Relaxed surfaces of Rh4AlMg3 (Im-3m)

Miller indices refer to the conventional cell with roughly a = 6.1 Å. A slab's termination, or an adsorbate's site, needn't be the most stable one. Unless it was free, the lattice is the bulk crystal's, which may come from another functional.

A (110) slab (3 Al, 9 Mg and 12 Rh atoms), relaxed in PBEsol with the first 8 atoms held:
24
Lattice="5.2755 0 0 -1.7585 4.9738 0 0 0 25.1086" pbc="T T F"
Al 0 0 11.477
Rh 2.638 0 11.477
Rh -0.879 2.487 11.477
Mg 1.759 2.487 11.477
Rh 0.879 1.243 13.631
Mg 3.517 1.243 13.631
Mg 0 3.73 13.631
Rh 2.638 3.73 13.631
Mg 0 0 7
Rh 2.638 0 7.229
Rh -0.879 2.487 7.229
Al 1.759 2.487 7.308
Rh 0.859 1.215 9.321
Mg 3.509 1.249 9.337
Mg 0.008 3.724 9.337
Rh 2.658 3.759 9.321
Al 1.759 2.487 15.638
Mg 0 0 15.768
Rh 2.638 0 15.854
Rh -0.879 2.487 15.854
Rh 1.008 1.426 17.74
Rh 2.509 3.548 17.74
Mg 3.677 1.13 18.13
Mg -0.16 3.844 18.13

A (100) slab (4 Al, 12 Mg and 16 Rh atoms), relaxed in PBEsol with the first 16 atoms held:
32
Lattice="6.0916 0 0 0 6.0916 0 0 0 25.0004" pbc="T T F"
Rh 1.523 1.523 10.216
Rh 4.569 1.523 10.216
Rh 1.523 4.569 10.216
Rh 4.569 4.569 10.216
Al 0 0 11.739
Mg 3.046 0 11.739
Mg 0 3.046 11.739
Mg 3.046 3.046 11.739
Rh 1.523 1.523 13.262
Rh 4.569 1.523 13.262
Rh 1.523 4.569 13.262
Rh 4.569 4.569 13.262
Mg 0 0 14.785
Mg 3.046 0 14.785
Mg 0 3.046 14.785
Al 3.046 3.046 14.785
Rh 1.708 1.708 7.287
Rh 4.383 1.708 7.287
Rh 1.708 4.383 7.287
Rh 4.383 4.383 7.287
Mg 0 0 8.503
Mg 3.046 0 8.721
Mg 0 3.046 8.721
Al 3.046 3.046 8.882
Rh 1.548 1.548 16.371
Rh 4.544 1.548 16.371
Rh 1.548 4.544 16.371
Rh 4.544 4.544 16.371
Al 0 0 17.486
Mg 3.046 0 17.845
Mg 0 3.046 17.845
Mg 3.046 3.046 17.873

A (310) slab (6 Al, 18 Mg and 24 Rh atoms), relaxed in PBEsol with the first 16 atoms held:
48
Lattice="6.0916 0 0 -3.0458 9.6317 0 0 0 24.9349" pbc="T T F"
Mg 0 0.963 11.023
Mg 3.046 0.963 11.023
Rh -1.523 5.779 11.023
Rh 1.523 5.779 11.023
Al 0 3.853 11.986
Mg 3.046 3.853 11.986
Rh -1.523 8.669 11.986
Rh 1.523 8.669 11.986
Rh 1.523 1.926 12.949
Rh 4.569 1.926 12.949
Mg 0 6.742 12.949
Mg 3.046 6.742 12.949
Mg 0 0 13.912
Al 3.046 0 13.912
Rh -1.523 4.816 13.912
Rh 1.523 4.816 13.912
Mg 3.046 8.566 7.15
Mg 0 8.506 7.2
Rh 1.686 3.861 7.351
Rh 4.406 3.861 7.351
Mg 0 1.946 7.969
Rh -1.613 6.686 8.192
Rh 1.613 6.686 8.192
Al 3.046 1.952 8.286
Rh 1.515 0.017 8.999
Rh 4.577 0.017 8.999
Mg 0 4.825 9.073
Mg 3.046 4.794 9.238
Mg 0 7.716 10.029
Rh 1.479 2.875 10.058
Rh 4.613 2.875 10.058
Al 3.046 7.721 10.058
Mg 0 2.897 14.847
Mg 3.046 2.879 14.898
Rh -1.509 7.762 14.933
Rh 1.509 7.762 14.933
Al 3.046 5.81 15.639
Mg 0 5.79 15.78
Rh 1.564 0.928 15.923
Rh 4.527 0.928 15.923
Rh 1.572 3.953 16.817
Rh 4.519 3.953 16.817
Mg 3.046 8.717 16.946
Mg 0 8.545 17.007
Al 0 2.17 17.402
Rh -1.719 6.492 17.557
Rh 1.719 6.492 17.557
Mg 3.046 2.035 17.804

A (211) slab (5 Al, 15 Mg and 20 Rh atoms), relaxed in PBEsol with the first 16 atoms held:
40
Lattice="5.2755 0 0 0 8.6149 0 0 0 25.531" pbc="T T F"
Mg 0 0 10.9
Rh 2.638 0 10.9
Al 0 4.307 10.9
Rh 2.638 4.307 10.9
Rh 0.879 2.154 12.144
Mg 3.517 2.154 12.144
Rh 0.879 6.461 12.144
Mg 3.517 6.461 12.144
Al 1.759 0 13.387
Rh 4.396 0 13.387
Mg 1.759 4.307 13.387
Rh 4.396 4.307 13.387
Mg 0 2.154 14.631
Rh 2.638 2.154 14.631
Mg 0 6.461 14.631
Rh 2.638 6.461 14.631
Mg 0.046 2.15 7.092
Mg 0.046 6.465 7.092
Rh 2.69 1.852 7.328
Rh 2.69 6.762 7.328
Mg 3.405 4.307 8.211
Rh 0.915 0 8.383
Rh 0.795 4.307 8.465
Al 3.652 0 8.578
Rh 4.397 2.212 9.63
Rh 4.397 6.403 9.63
Mg 1.746 2.165 9.68
Mg 1.746 6.45 9.68
Rh 0.904 0 15.82
Mg 3.529 0 15.848
Al 3.541 4.307 15.758
Rh 0.866 4.307 15.926
Mg 1.731 2.132 17.159
Rh 4.371 2.189 17.174
Rh 4.371 6.425 17.174
Mg 1.731 6.483 17.159
Al 5.225 0 18.11
Rh 2.879 4.307 18.065
Rh 2.658 0 18.265
Mg 0.194 4.307 18.505
